Relaxed surfaces of Y2MgGe2 (P4/mbm)

Miller indices refer to the conventional cell with roughly a = 7.2 Å, c = 4.2 Å. A slab's termination, or an adsorbate's site, needn't be the most stable one. Unless it was free, the lattice is the bulk crystal's, which may come from another functional.

A (100) slab (8 Ge, 4 Mg and 8 Y atoms), relaxed in RPBE:
20
Lattice="4.2819 0 0 0 14.7099 0 0 0 22.6549" pbc="T T F"
Mg 2.141 11.232 7.86
Ge 2.141 6.773 8.632
Ge 2.141 13.886 8.663
Y 0 1.097 8.935
Y 0 8.697 9.035
Y 0 5.033 9.768
Ge 2.141 2.801 10.129
Y 0 12.322 10.126
Ge 2.141 10.129 10.628
Mg 2.141 0 11.327
Mg 2.141 7.355 11.327
Ge 2.141 4.58 12.027
Y 0 2.388 12.529
Ge 2.141 11.909 12.526
Y 0 9.677 12.887
Y 0 6.012 13.62
Y 0 13.613 13.72
Ge 2.141 0.824 13.992
Ge 2.141 7.937 14.023
Mg 2.141 3.478 14.794

A (100) slab with N added as an adsorbate (16 Ge, 8 Mg, 1 N and 16 Y atoms), relaxed in RPBE with the first 22 atoms held:
41
Lattice="8.5638 0 0 0 14.7099 0 0 0 22.6549" pbc="T T F"
Mg 2.141 11.232 6.61
Mg 6.423 11.232 6.61
Ge 2.141 6.773 7.382
Ge 6.423 6.773 7.382
Ge 2.141 13.886 7.413
Ge 6.423 13.886 7.413
Y 0 1.097 7.685
Y 4.282 1.097 7.685
Y 0 8.697 7.785
Y 4.282 8.697 7.785
Y 0 5.033 8.518
Y 4.282 5.033 8.518
Ge 2.141 2.801 8.879
Ge 6.423 2.801 8.879
Y 0 12.322 8.876
Y 4.282 12.322 8.876
Ge 2.141 10.129 9.378
Ge 6.423 10.129 9.378
Mg 2.141 0 10.077
Mg 6.423 0 10.077
Mg 2.141 7.355 10.077
Mg 6.423 7.355 10.077
N 0 0.009 10.068
Ge 2.148 4.581 10.801
Ge 6.416 4.581 10.801
Y 0 2.176 11.013
Y 4.282 2.38 11.33
Ge 2.17 11.851 11.303
Ge 6.394 11.851 11.303
Y 4.282 9.664 11.645
Y 0 9.694 11.664
Y 0 13.729 12.166
Y 0 6.03 12.332
Y 4.282 6.022 12.361
Y 4.282 13.603 12.475
Ge 2.217 0.844 12.814
Ge 6.347 0.844 12.814
Ge 2.145 7.933 12.781
Ge 6.419 7.933 12.781
Mg 1.67 3.392 13.512
Mg 6.893 3.392 13.512

A (100) slab with N added as an adsorbate (16 Ge, 8 Mg, 1 N and 16 Y atoms), relaxed in RPBE with the first 22 atoms held:
41
Lattice="8.5638 0 0 0 14.7099 0 0 0 22.6549" pbc="T T F"
Mg 2.141 11.232 6.61
Mg 6.423 11.232 6.61
Ge 2.141 6.773 7.382
Ge 6.423 6.773 7.382
Ge 2.141 13.886 7.413
Ge 6.423 13.886 7.413
Y 0 1.097 7.685
Y 4.282 1.097 7.685
Y 0 8.697 7.785
Y 4.282 8.697 7.785
Y 0 5.033 8.518
Y 4.282 5.033 8.518
Ge 2.141 2.801 8.879
Ge 6.423 2.801 8.879
Y 0 12.322 8.876
Y 4.282 12.322 8.876
Ge 2.141 10.129 9.378
Ge 6.423 10.129 9.378
Mg 2.141 0 10.077
Mg 6.423 0 10.077
Mg 2.141 7.355 10.077
Mg 6.423 7.355 10.077
Ge 2.202 4.597 10.729
Ge 6.362 4.597 10.729
Ge 2.128 11.898 11.283
Ge 6.436 11.898 11.283
Y 4.282 2.389 11.355
Y 0 2.502 11.458
Y 4.282 9.685 11.648
Y 0 9.671 11.658
Y 4.282 6.013 12.36
Y 0 5.884 12.477
Y 0 13.625 12.458
Y 4.282 13.595 12.451
Ge 2.181 0.802 12.77
Ge 6.383 0.802 12.77
Ge 2.157 7.945 12.774
Ge 6.407 7.945 12.775
N 0 3.881 13.304
Mg 1.991 3.451 13.618
Mg 6.573 3.452 13.618
